Relaxed structures: I4/mmm TiAl3(101) on P42/mnm MgSb2O6(100)

5 cells of TiAl3(101) on 2 of MgSb2O6(100), with [10-1] along [010]; the film is strained by −0.7% and −3.0% in the plane and +1.4% along its normal. The learned potential PET-MAD placed the film on the substrate, for up to three pairs of terminations. DFT then relaxed up to 6 Å on each side of the interface, with the rest of the substrate held and the rest of the film rigid, and the same atoms of each slab alone.

The interface (60 Al, 16 Mg, 96 O, 32 Sb and 20 Ti atoms), relaxed in r2SCAN+rVV10:
224
Lattice="-9.3006 0 0 -4.6503 -9.2538 0 0 0 46.08" pbc="T T F"
O -11.033 -6.293 6.814
O -6.383 -6.293 6.814
O -6.38 -2.962 6.814
O -1.729 -2.962 6.814
O -6.156 0 6.944
O -1.505 0 6.944
Mg -11.583 -4.627 7.788
Mg -6.933 -4.627 7.788
Sb -11.542 -7.697 7.922
Sb -6.891 -7.697 7.922
Sb -6.89 -1.559 7.922
Sb -2.24 -1.559 7.922
O -7.99 -0.001 8.648
O -3.34 -0.001 8.648
O -8.031 -6.237 8.759
O -3.381 -6.237 8.759
O -8.033 -3.017 8.758
O -3.382 -3.017 8.758
O -10.272 -7.698 9.399
O -5.622 -7.698 9.399
O -10.255 -4.627 9.364
O -5.605 -4.627 9.364
O -5.623 -1.556 9.399
O -0.973 -1.556 9.399
Sb -9.315 -6.172 10.249
Sb -4.665 -6.172 10.249
Sb -9.316 -3.081 10.249
Sb -4.665 -3.081 10.249
Mg -9.277 0 10.277
Mg -4.627 0 10.277
O -8.414 -4.625 11.127
O -3.764 -4.625 11.127
O -13.008 -7.665 11.16
O -8.358 -7.665 11.16
O -8.359 -1.589 11.16
O -3.708 -1.589 11.16
O -10.695 -6.21 11.677
O -6.045 -6.21 11.677
O -10.694 -3.043 11.678
O -6.044 -3.043 11.678
O -6.079 0.001 11.715
O -1.429 0.001 11.715
Sb -11.626 -7.703 12.593
Sb -6.975 -7.703 12.593
Mg -6.975 -4.627 12.593
Mg -2.325 -4.627 12.593
Sb -6.975 -1.55 12.593
Sb -2.325 -1.55 12.593
O -7.896 -6.212 13.514
O -3.246 -6.212 13.514
O -7.896 -3.041 13.514
O -3.246 -3.041 13.514
O -7.864 0 13.481
O -3.213 0 13.481
O -10.221 -7.668 13.997
O -5.571 -7.668 13.997
O -10.189 -4.627 14.03
O -5.539 -4.627 14.03
O -5.571 -1.585 13.997
O -0.921 -1.585 13.997
Sb -9.301 -6.177 14.918
Sb -4.65 -6.177 14.918
Sb -9.301 -3.076 14.918
Sb -4.65 -3.076 14.918
Mg -4.65 0 14.918
Mg 0 0 14.918
O -13.03 -7.668 15.839
O -8.38 -7.668 15.839
O -8.412 -4.627 15.806
O -3.762 -4.627 15.806
O -8.38 -1.585 15.839
O -3.729 -1.585 15.839
O -10.705 -6.212 16.322
O -6.055 -6.212 16.322
O -10.705 -3.041 16.322
O -6.055 -3.041 16.322
O -6.087 0 16.355
O -1.437 0 16.355
Sb -11.626 -7.703 17.243
Sb -6.975 -7.703 17.243
Mg -6.975 -4.627 17.243
Mg -2.325 -4.627 17.243
Sb -6.975 -1.55 17.243
Sb -2.325 -1.55 17.243
O -7.864 0 18.131
O -3.213 0 18.131
O -7.896 -6.212 18.164
O -3.246 -6.212 18.164
O -7.896 -3.041 18.164
O -3.246 -3.041 18.164
O -10.221 -7.668 18.648
O -5.571 -7.668 18.648
O -5.571 -1.585 18.648
O -0.921 -1.585 18.648
O -10.189 -4.627 18.68
O -5.539 -4.627 18.68
Sb -9.301 -6.177 19.568
Sb -4.65 -6.177 19.568
Sb -9.301 -3.076 19.568
Sb -4.65 -3.076 19.568
Mg -4.65 0 19.568
Mg 0 0 19.568
O -13.046 -7.651 20.534
O -8.41 -7.672 20.498
O -8.422 -4.624 20.482
O -3.772 -4.629 20.489
O -8.403 -1.59 20.527
O -3.745 -1.595 20.52
O -10.772 -9.241 20.961
O -10.688 -6.183 21.011
O -6.087 -6.197 20.953
O -10.71 -3.057 20.984
O -6.058 -3.038 20.979
O -1.45 -0.015 20.966
Sb -6.986 -7.702 21.838
Sb -11.604 -7.689 21.89
Mg -6.984 -4.62 21.93
Sb -2.308 -1.562 21.881
Sb -6.956 -1.536 21.869
Mg -2.324 -4.606 21.974
O -7.815 -9.252 22.757
O -12.474 -9.241 22.81
O -7.885 -6.255 22.897
O -3.166 -6.247 22.949
O -7.802 -2.975 22.929
O -3.216 -2.987 22.932
O -5.597 -7.699 23.212
O -10.176 -7.749 23.26
O -5.416 -4.603 23.253
O -0.913 -1.572 23.315
O -5.55 -1.461 23.277
O -10.039 -4.5 23.401
Mg -4.726 -9.228 23.965
Mg -9.151 -9.217 24.145
Sb -4.726 -6.157 24.243
Sb -9.346 -6.21 24.261
Sb -4.72 -2.948 24.268
Sb -9.222 -2.996 24.373
O -7.97 -4.906 25.344
O -3.529 -1.303 25.325
O -3.324 -4.77 25.438
O -8.27 -7.816 25.455
O -12.058 -7.43 25.723
O -8.515 -0.356 25.684
Al -11.413 -9.153 25.988
Al -11.477 -5.844 26.318
Al -6.812 -7.699 26.447
Al -6.949 -3.862 26.392
Al -2.257 -1.946 26.386
Ti -8.864 -1.824 26.985
Ti -4.265 -0.142 27.024
Ti -4.21 -7.817 27.063
Ti -8.831 -5.828 27.065
Ti -4.162 -4.011 27.068
Al -10.784 -3.932 28.034
Al -6.161 -1.946 27.972
Al -6.122 -5.757 28.061
Al -10.734 -7.656 28.203
Al -1.524 -0.241 28.168
Al -3.416 -5.815 28.876
Al -8.096 -3.889 28.855
Al -3.46 -2.058 28.873
Al -8.06 -7.625 28.955
Al -8.046 -0.202 28.977
Al -5.356 -7.607 29.846
Al -9.985 -5.736 29.846
Al -5.357 -3.894 29.789
Al -10.001 -2.089 29.826
Al -5.345 -0.248 29.86
Ti -11.922 -7.604 30.711
Ti -7.272 -5.744 30.687
Ti -2.636 -3.925 30.657
Ti -7.279 -2.083 30.675
Ti -2.629 -0.235 30.711
Al -9.193 -7.621 31.574
Al -4.555 -5.752 31.568
Al -9.197 -3.913 31.584
Al -4.546 -2.081 31.58
Al -9.201 -0.224 31.576
Al -6.48 -7.619 32.453
Al -11.13 -5.768 32.453
Al -6.48 -3.917 32.453
Al -1.829 -2.066 32.453
Al -6.48 -0.216 32.453
Al -13.078 -7.621 33.344
Al -8.428 -5.771 33.344
Al -3.777 -3.92 33.344
Al -8.428 -2.069 33.344
Al -3.777 -0.218 33.344
Ti -10.361 -7.618 34.222
Ti -5.711 -5.768 34.222
Ti -10.361 -3.917 34.222
Ti -5.711 -2.066 34.222
Ti -1.061 -0.215 34.222
Al -7.639 -7.619 35.093
Al -2.989 -5.769 35.093
Al -7.639 -3.918 35.093
Al -2.989 -2.067 35.093
Al -7.639 -0.216 35.093
Al -4.919 -7.619 35.968
Al -9.569 -5.768 35.968
Al -4.919 -3.917 35.968
Al -9.569 -2.067 35.968
Al -4.919 -0.216 35.968
Al -11.504 -7.619 36.839
Al -6.854 -5.769 36.839
Al -2.203 -3.918 36.839
Al -6.854 -2.067 36.839
Al -2.203 -0.216 36.839
Ti -8.79 -7.62 37.744
Ti -4.14 -5.769 37.744
Ti -8.79 -3.918 37.744
Ti -4.14 -2.067 37.744
Ti -8.79 -0.217 37.744
Al -5.978 -7.618 38.617
Al -10.628 -5.767 38.617
Al -5.978 -3.916 38.617
Al -1.327 -2.066 38.617
Al -5.978 -0.215 38.617
Al -12.352 -7.618 39.367
Al -7.702 -5.767 39.367
Al -3.051 -3.916 39.367
Al -7.702 -2.066 39.367
Al -3.051 -0.215 39.367

The strained slab of I4/mmm TiAl3(101) alone (60 Al and 20 Ti atoms), relaxed in r2SCAN+rVV10:
80
Lattice="-9.3006 0 0 -4.6503 -9.2538 0 0 0 26.88" pbc="T T F"
Al -6.973 -7.561 6.897
Al -11.624 -5.71 6.897
Al -6.973 -3.86 6.897
Al -2.323 -2.009 6.897
Al -6.973 -0.158 6.897
Ti -4.198 -7.564 7.685
Ti -8.848 -5.713 7.685
Ti -4.198 -3.862 7.685
Ti -8.848 -2.011 7.685
Ti -4.198 -0.161 7.685
Al -10.785 -7.564 8.596
Al -6.134 -5.714 8.596
Al -10.785 -3.863 8.596
Al -6.134 -2.012 8.596
Al -1.484 -0.161 8.596
Al -8.08 -7.566 9.483
Al -3.43 -5.715 9.483
Al -8.08 -3.865 9.483
Al -3.43 -2.014 9.483
Al -8.08 -0.163 9.483
Al -5.366 -7.567 10.383
Al -10.016 -5.716 10.383
Al -5.366 -3.865 10.383
Al -10.016 -2.014 10.383
Al -5.366 -0.164 10.383
Ti -11.948 -7.567 11.275
Ti -7.297 -5.716 11.275
Ti -2.647 -3.865 11.275
Ti -7.297 -2.015 11.275
Ti -2.647 -0.164 11.275
Al -9.226 -7.569 12.155
Al -4.576 -5.718 12.155
Al -9.226 -3.867 12.155
Al -4.576 -2.017 12.155
Al -9.226 -0.166 12.155
Al -6.5 -7.57 13.036
Al -11.15 -5.719 13.036
Al -6.5 -3.869 13.036
Al -1.85 -2.018 13.036
Al -6.5 -0.167 13.036
Al -13.098 -7.573 13.926
Al -8.448 -5.722 13.926
Al -3.798 -3.871 13.926
Al -8.448 -2.02 13.926
Al -3.798 -0.17 13.926
Ti -10.381 -7.57 14.804
Ti -5.731 -5.719 14.804
Ti -10.381 -3.868 14.804
Ti -5.731 -2.018 14.804
Ti -1.081 -0.167 14.804
Al -7.66 -7.571 15.675
Al -3.009 -5.72 15.675
Al -7.66 -3.869 15.675
Al -3.009 -2.018 15.675
Al -7.66 -0.168 15.675
Al -4.939 -7.57 16.551
Al -9.589 -5.72 16.551
Al -4.939 -3.869 16.551
Al -9.589 -2.018 16.551
Al -4.939 -0.167 16.551
Al -11.524 -7.571 17.421
Al -6.874 -5.72 17.421
Al -2.224 -3.869 17.421
Al -6.874 -2.018 17.421
Al -2.224 -0.168 17.421
Ti -8.811 -7.571 18.326
Ti -4.16 -5.72 18.326
Ti -8.811 -3.87 18.326
Ti -4.16 -2.019 18.326
Ti -8.811 -0.168 18.326
Al -5.998 -7.569 19.2
Al -10.648 -5.719 19.2
Al -5.998 -3.868 19.2
Al -1.348 -2.017 19.2
Al -5.998 -0.166 19.2
Al -12.372 -7.569 19.949
Al -7.722 -5.718 19.949
Al -3.072 -3.868 19.949
Al -7.722 -2.017 19.949
Al -3.072 -0.166 19.949

The interface (60 Al, 16 Mg, 96 O, 32 Sb and 20 Ti atoms), relaxed in r2SCAN+rVV10:
224
Lattice="-9.3006 0 0 -4.6503 -9.2538 0 0 0 46.08" pbc="T T F"
O -11.033 -6.293 6.663
O -6.383 -6.293 6.663
O -6.38 -2.962 6.663
O -1.729 -2.962 6.663
O -6.156 0 6.793
O -1.505 0 6.793
Mg -11.583 -4.627 7.637
Mg -6.933 -4.627 7.637
Sb -11.542 -7.697 7.771
Sb -6.891 -7.697 7.771
Sb -6.89 -1.559 7.771
Sb -2.24 -1.559 7.771
O -7.99 -0.001 8.497
O -3.34 -0.001 8.497
O -8.031 -6.237 8.608
O -3.381 -6.237 8.608
O -8.033 -3.017 8.607
O -3.382 -3.017 8.607
O -10.272 -7.698 9.248
O -5.622 -7.698 9.248
O -10.255 -4.627 9.213
O -5.605 -4.627 9.213
O -5.623 -1.556 9.249
O -0.973 -1.556 9.249
Sb -9.315 -6.172 10.098
Sb -4.665 -6.172 10.098
Sb -9.316 -3.081 10.098
Sb -4.665 -3.081 10.098
Mg -9.277 0 10.126
Mg -4.627 0 10.126
O -13.008 -7.665 11.009
O -8.358 -7.665 11.009
O -8.414 -4.625 10.976
O -3.764 -4.625 10.976
O -8.359 -1.589 11.009
O -3.708 -1.589 11.009
O -10.695 -6.21 11.526
O -6.045 -6.21 11.526
O -10.694 -3.043 11.527
O -6.044 -3.043 11.527
O -6.079 0.001 11.564
O -1.429 0.001 11.564
Sb -11.626 -7.703 12.442
Sb -6.975 -7.703 12.442
Mg -6.975 -4.627 12.442
Mg -2.325 -4.627 12.442
Sb -6.975 -1.55 12.442
Sb -2.325 -1.55 12.442
O -7.864 0 13.33
O -3.213 0 13.33
O -7.896 -6.212 13.363
O -3.246 -6.212 13.363
O -7.896 -3.041 13.363
O -3.246 -3.041 13.363
O -10.221 -7.668 13.846
O -5.571 -7.668 13.846
O -5.571 -1.585 13.846
O -0.921 -1.585 13.846
O -10.189 -4.627 13.879
O -5.539 -4.627 13.879
Sb -9.301 -6.177 14.767
Sb -4.65 -6.177 14.767
Sb -9.301 -3.076 14.767
Sb -4.65 -3.076 14.767
Mg -4.65 0 14.767
Mg 0 0 14.767
O -13.03 -7.668 15.688
O -8.38 -7.668 15.688
O -8.412 -4.627 15.655
O -3.762 -4.627 15.655
O -8.38 -1.585 15.688
O -3.729 -1.585 15.688
O -10.705 -6.212 16.171
O -6.055 -6.212 16.171
O -10.705 -3.041 16.171
O -6.055 -3.041 16.171
O -6.087 0 16.204
O -1.437 0 16.204
Sb -11.626 -7.703 17.092
Sb -6.975 -7.703 17.092
Mg -6.975 -4.627 17.092
Mg -2.325 -4.627 17.092
Sb -6.975 -1.55 17.092
Sb -2.325 -1.55 17.092
O -7.896 -6.212 18.013
O -3.246 -6.212 18.013
O -7.896 -3.041 18.013
O -3.246 -3.041 18.013
O -7.864 0 17.98
O -3.213 0 17.98
O -10.221 -7.668 18.497
O -5.571 -7.668 18.497
O -10.189 -4.627 18.529
O -5.539 -4.627 18.529
O -5.571 -1.585 18.497
O -0.921 -1.585 18.497
Sb -9.301 -6.177 19.417
Sb -4.65 -6.177 19.417
Sb -9.301 -3.076 19.417
Sb -4.65 -3.076 19.417
Mg -4.65 0 19.417
Mg 0 0 19.417
O -8.371 -7.669 20.301
O -8.425 -4.624 20.297
O -3.749 -4.627 20.317
O -8.372 -1.571 20.32
O -3.727 -1.606 20.337
O -13.023 -7.643 20.393
O -6.08 -6.221 20.778
O -6.069 -2.995 20.813
O -1.432 -0.01 20.814
O -10.648 -6.258 20.929
O -10.677 -3.054 20.855
O -10.693 -9.21 20.96
Sb -6.964 -7.72 21.679
Mg -7.046 -4.608 21.713
Sb -2.313 -1.553 21.716
Sb -6.99 -1.529 21.738
Sb -11.646 -7.693 21.842
Mg -11.59 -4.642 21.825
O -3.282 -0.005 22.484
O -7.899 -6.278 22.631
O -7.92 -0.013 22.626
O -7.953 -2.947 22.666
O -3.228 -6.22 22.814
O -5.456 -4.611 22.845
O -3.199 -2.989 22.771
O -5.587 -7.725 23.125
O -10.042 -4.717 23.174
O -1 -1.467 23.183
O -5.645 -1.526 23.26
O -10.527 -7.817 23.696
Sb -4.843 -6.136 24.032
Sb -4.778 -3.125 24.032
Mg -9.272 -0.013 24.043
Mg -4.429 -0.027 24.022
Sb -9.386 -3.089 24.077
Sb -8.937 -6.136 24.318
O -7.883 -7.907 24.836
O -7.719 -4.469 24.769
O -13.076 -7.81 25.2
O -3.735 -1.417 25.333
O -8.357 -1.342 25.345
Al -11.289 -7.698 25.418
Al -2.359 -2.197 26.186
Al -6.928 -0.978 26.342
Al -7.142 -8.061 26.405
Al -7.15 -4.313 26.429
O -2.832 -3.965 26.379
Al -4.29 -8.013 27.021
Al -9.079 -2.209 26.989
Al -4.343 -0.833 27.092
Al -4.441 -4.337 27.21
Al -9.105 -6.266 27.268
Ti -10.983 -4.362 27.949
Ti -10.863 -8.185 28.026
Ti -6.269 -6.205 28.149
Ti -6.248 -2.58 28.235
Ti -1.605 -0.619 28.172
Al -8.239 -8.125 28.949
Al -3.542 -6.277 28.902
Al -8.271 -4.329 28.908
Al -8.216 -0.657 28.915
Al -3.569 -2.485 29.018
Al -10.17 -6.244 29.82
Al -10.151 -2.532 29.834
Al -5.486 -8.053 29.875
Al -5.477 -4.4 29.908
Al -5.507 -0.675 29.9
Al -12.081 -8.088 30.722
Al -7.475 -6.224 30.711
Al -2.787 -4.396 30.711
Al -7.459 -2.534 30.733
Al -2.785 -0.665 30.752
Ti -9.38 -8.076 31.632
Ti -4.715 -6.235 31.618
Ti -9.388 -4.381 31.616
Ti -4.723 -2.534 31.628
Ti -9.379 -0.673 31.611
Al -6.655 -8.082 32.503
Al -11.305 -6.232 32.503
Al -6.655 -4.381 32.503
Al -2.005 -2.53 32.503
Al -6.655 -0.679 32.503
Al -13.245 -8.081 33.391
Al -8.595 -6.23 33.391
Al -3.945 -4.38 33.391
Al -8.595 -2.529 33.391
Al -3.945 -0.678 33.391
Al -10.543 -8.084 34.281
Al -5.893 -6.233 34.281
Al -10.543 -4.382 34.281
Al -5.893 -2.531 34.281
Al -1.243 -0.681 34.281
Ti -7.819 -8.083 35.143
Ti -3.168 -6.232 35.143
Ti -7.819 -4.381 35.143
Ti -3.168 -2.531 35.143
Ti -7.819 -0.68 35.143
Al -5.102 -8.083 36.032
Al -9.752 -6.232 36.032
Al -5.102 -4.381 36.032
Al -9.752 -2.531 36.032
Al -5.102 -0.68 36.032
Al -11.7 -8.083 36.907
Al -7.05 -6.232 36.907
Al -2.4 -4.381 36.907
Al -7.05 -2.53 36.907
Al -2.4 -0.68 36.907
Al -8.995 -8.084 37.826
Al -4.344 -6.233 37.826
Al -8.995 -4.382 37.826
Al -4.344 -2.532 37.826
Al -8.995 -0.681 37.826
Ti -6.262 -8.084 38.686
Ti -10.912 -6.233 38.686
Ti -6.262 -4.382 38.686
Ti -1.611 -2.531 38.686
Ti -6.262 -0.681 38.686
Al -12.777 -8.083 39.505
Al -8.127 -6.232 39.505
Al -3.477 -4.382 39.505
Al -8.127 -2.531 39.505
Al -3.477 -0.68 39.505

The strained slab of I4/mmm TiAl3(101) alone (60 Al and 20 Ti atoms), relaxed in r2SCAN+rVV10:
80
Lattice="-9.3006 0 0 -4.6503 -9.2538 0 0 0 26.88" pbc="T T F"
Al -7.409 -8.082 6.915
Al -12.059 -6.232 6.915
Al -7.409 -4.381 6.915
Al -2.759 -2.53 6.915
Al -7.409 -0.679 6.915
Al -4.46 -8.082 7.651
Al -9.111 -6.232 7.651
Al -4.46 -4.381 7.651
Al -9.111 -2.53 7.651
Al -4.46 -0.679 7.651
Ti -10.946 -8.08 8.515
Ti -6.296 -6.229 8.515
Ti -10.946 -4.378 8.515
Ti -6.296 -2.528 8.515
Ti -1.646 -0.677 8.515
Al -8.239 -8.083 9.439
Al -3.589 -6.232 9.439
Al -8.239 -4.381 9.439
Al -3.589 -2.53 9.439
Al -8.239 -0.68 9.439
Al -5.529 -8.085 10.299
Al -10.179 -6.235 10.299
Al -5.529 -4.384 10.299
Al -10.179 -2.533 10.299
Al -5.529 -0.682 10.299
Al -12.094 -8.085 11.188
Al -7.444 -6.234 11.188
Al -2.794 -4.383 11.188
Al -7.444 -2.533 11.188
Al -2.794 -0.682 11.188
Ti -9.377 -8.085 12.065
Ti -4.726 -6.235 12.065
Ti -9.377 -4.384 12.065
Ti -4.726 -2.533 12.065
Ti -9.377 -0.682 12.065
Al -6.649 -8.086 12.947
Al -11.299 -6.235 12.947
Al -6.649 -4.384 12.947
Al -1.998 -2.534 12.947
Al -6.649 -0.683 12.947
Al -13.239 -8.085 13.835
Al -8.589 -6.234 13.835
Al -3.939 -4.383 13.835
Al -8.589 -2.532 13.835
Al -3.939 -0.681 13.835
Al -10.537 -8.087 14.725
Al -5.887 -6.236 14.725
Al -10.537 -4.386 14.725
Al -5.887 -2.535 14.725
Al -1.236 -0.684 14.725
Ti -7.812 -8.086 15.587
Ti -3.162 -6.236 15.587
Ti -7.812 -4.385 15.587
Ti -3.162 -2.534 15.587
Ti -7.812 -0.683 15.587
Al -5.096 -8.086 16.476
Al -9.746 -6.236 16.476
Al -5.096 -4.385 16.476
Al -9.746 -2.534 16.476
Al -5.096 -0.683 16.476
Al -11.694 -8.086 17.351
Al -7.044 -6.235 17.351
Al -2.394 -4.385 17.351
Al -7.044 -2.534 17.351
Al -2.394 -0.683 17.351
Al -8.989 -8.087 18.27
Al -4.338 -6.237 18.27
Al -8.989 -4.386 18.27
Al -4.338 -2.535 18.27
Al -8.989 -0.684 18.27
Ti -6.256 -8.087 19.131
Ti -10.906 -6.236 19.131
Ti -6.256 -4.386 19.131
Ti -1.605 -2.535 19.131
Ti -6.256 -0.684 19.131
Al -12.771 -8.086 19.95
Al -8.121 -6.236 19.95
Al -3.471 -4.385 19.95
Al -8.121 -2.534 19.95
Al -3.471 -0.684 19.95
